Relaxed structures: I41md NbAs(101) on Fm-3m HfO2(111)

2 cells of NbAs(101) on 4 of HfO2(111), with [010] along [10-1]; the film is strained by +3.1% and +1.0% in the plane and −1.7% along its normal. The learned potential PET-MAD placed the film on the substrate, for up to three pairs of terminations. DFT then relaxed up to 6 Å on each side of the interface, with the rest of the substrate held and the rest of the film rigid, and the same atoms of each slab alone.

The strained slab of I41md NbAs(101) alone (16 As and 16 Nb atoms), relaxed in r2SCAN+rVV10:
32
Lattice="3.5624 0 0 0 12.3404 0 0 0 25.6" pbc="T T F"
As 2.679 5.532 6.689
As 0.897 11.709 6.692
Nb 2.678 1.132 7.353
Nb 0.897 7.292 7.354
Nb 0.897 4.218 8.08
Nb 2.678 10.392 8.079
As 0.897 1.793 9.086
As 2.678 7.964 9.084
As 2.678 4.621 9.961
As 0.897 10.791 9.96
Nb 2.678 0.354 10.441
Nb 0.897 6.525 10.44
Nb 0.898 3.19 11.292
Nb 2.679 9.359 11.291
As 0.897 0.791 12.357
As 2.678 6.961 12.357
As 2.679 3.631 13.197
As 0.898 9.801 13.197
Nb 0.897 5.521 13.71
Nb 2.678 11.691 13.71
Nb 0.899 2.238 14.566
Nb 2.68 8.408 14.566
As 2.675 5.973 15.567
As 0.894 12.143 15.567
As 2.68 2.668 16.524
As 0.899 8.838 16.524
Nb 0.898 4.626 17.009
Nb 2.679 10.796 17.009
Nb 0.9 1.12 17.674
Nb 2.682 7.29 17.674
As 2.663 5.127 18.924
As 0.882 11.297 18.924

The interface (16 As, 28 Hf, 16 Nb and 56 O atoms), relaxed in r2SCAN+rVV10:
116
Lattice="3.5624 0 0 0 12.3404 0 0 0 46.08" pbc="T T F"
O 0.002 2.056 6.84
O 1.783 5.141 6.84
O 0.002 8.227 6.84
O 1.783 11.312 6.84
Hf 1.778 3.079 7.639
Hf 3.559 6.164 7.639
Hf 1.778 9.249 7.639
Hf 3.559 12.335 7.639
O 1.782 1.027 8.371
O 0.001 4.112 8.371
O 1.782 7.197 8.371
O 0.001 10.282 8.371
O 1.781 3.083 9.773
O 0 6.168 9.773
O 1.781 9.254 9.773
O 0 12.339 9.773
Hf 1.775 1.026 10.515
Hf 3.556 4.111 10.515
Hf 1.775 7.197 10.515
Hf 3.556 10.282 10.515
O 3.562 2.055 11.242
O 1.781 5.14 11.242
O 3.562 8.225 11.242
O 1.781 11.31 11.242
O 1.781 1.028 12.71
O 0 4.114 12.71
O 1.781 7.199 12.71
O 0 10.284 12.71
Hf 0 2.057 13.437
Hf 1.781 5.142 13.437
Hf 0 8.227 13.437
Hf 1.781 11.312 13.437
O 0 0 14.164
O 1.781 3.085 14.164
O 0 6.17 14.164
O 1.781 9.255 14.164
O 0 2.057 15.619
O 1.781 5.142 15.619
O 0 8.227 15.619
O 1.781 11.312 15.619
Hf 0 0 16.346
Hf 1.781 3.085 16.346
Hf 0 6.17 16.346
Hf 1.781 9.255 16.346
O 1.781 1.028 17.073
O 0 4.114 17.073
O 1.781 7.199 17.073
O 0 10.284 17.073
O 0 0 18.527
O 1.781 3.085 18.527
O 0 6.17 18.527
O 1.781 9.255 18.527
Hf 1.781 1.028 19.254
Hf 0 4.114 19.254
Hf 1.781 7.199 19.254
Hf 0 10.284 19.254
O 0 2.057 19.982
O 1.781 5.142 19.982
O 0 8.227 19.982
O 1.781 11.312 19.982
O 1.709 0.944 21.396
O 1.854 7.114 21.395
O 3.541 4.231 21.51
O 0.021 10.4 21.51
Hf 3.464 2.087 22.168
Hf 1.77 5.159 22.185
Hf 0.097 8.257 22.167
Hf 1.791 11.33 22.184
O 1.671 2.974 22.806
O 1.89 9.144 22.806
O 3.423 0.18 23.056
O 0.142 6.351 23.057
O 2.01 4.971 24.269
O 1.559 11.142 24.269
O 3.389 2.396 24.468
O 0.171 8.568 24.469
Hf 3.313 0.079 25.113
Hf 1.562 3.138 25.134
Hf 0.242 6.248 25.113
Hf 2 9.308 25.135
O 1.531 0.967 25.644
O 2.027 7.138 25.642
O 0.597 4.632 26.312
O 2.967 10.802 26.314
As 2.671 2.685 27.629
As 0.893 8.854 27.63
As 0.925 0.054 28.583
As 2.64 6.224 28.58
Nb 0.861 4.284 28.674
Nb 2.704 10.455 28.674
Nb 2.68 1.434 29.799
Nb 0.885 7.603 29.799
As 2.666 3.909 30.736
As 0.899 10.079 30.735
As 0.902 1.047 31.718
As 2.664 7.217 31.718
Nb 0.886 5.314 32.139
Nb 2.678 11.484 32.139
Nb 2.674 2.49 32.999
Nb 0.892 8.661 32.999
As 2.672 4.902 34.061
As 0.89 11.072 34.061
As 0.892 2.135 34.906
As 2.673 8.305 34.906
Nb 2.674 0.216 35.328
Nb 0.893 6.387 35.328
Nb 2.674 3.474 36.317
Nb 0.893 9.645 36.317
As 2.674 5.961 37.137
As 0.893 12.131 37.137
As 0.893 3.037 38.357
As 2.674 9.207 38.357
Nb 2.675 0.956 38.613
Nb 0.894 7.126 38.613
Nb 2.671 4.855 39.309
Nb 0.889 11.025 39.309

The strained slab of I41md NbAs(101) alone (16 As and 16 Nb atoms), relaxed in r2SCAN+rVV10:
32
Lattice="3.5624 0 0 0 12.3404 0 0 0 25.6" pbc="T T F"
As 2.673 2.873 6.961
As 0.892 9.043 6.961
As 0.892 0.032 7.758
As 2.674 6.202 7.757
Nb 0.892 4.32 8.264
Nb 2.674 10.489 8.264
Nb 2.674 1.444 9.035
Nb 0.893 7.614 9.035
As 2.674 3.859 10.176
As 0.892 10.029 10.176
As 0.893 1.025 11.012
As 2.674 7.195 11.012
Nb 0.892 5.296 11.527
Nb 2.674 11.466 11.527
Nb 2.674 2.427 12.373
Nb 0.893 8.597 12.373
As 2.672 4.838 13.434
As 0.891 11.009 13.434
As 0.893 2.071 14.28
As 2.674 8.242 14.28
Nb 2.675 0.153 14.701
Nb 0.894 6.323 14.701
Nb 2.675 3.411 15.691
Nb 0.893 9.581 15.691
As 2.675 5.897 16.51
As 0.894 12.068 16.51
As 0.894 2.974 17.731
As 2.675 9.144 17.731
Nb 2.676 0.892 17.986
Nb 0.895 7.063 17.986
Nb 2.671 4.791 18.682
Nb 0.89 10.962 18.682
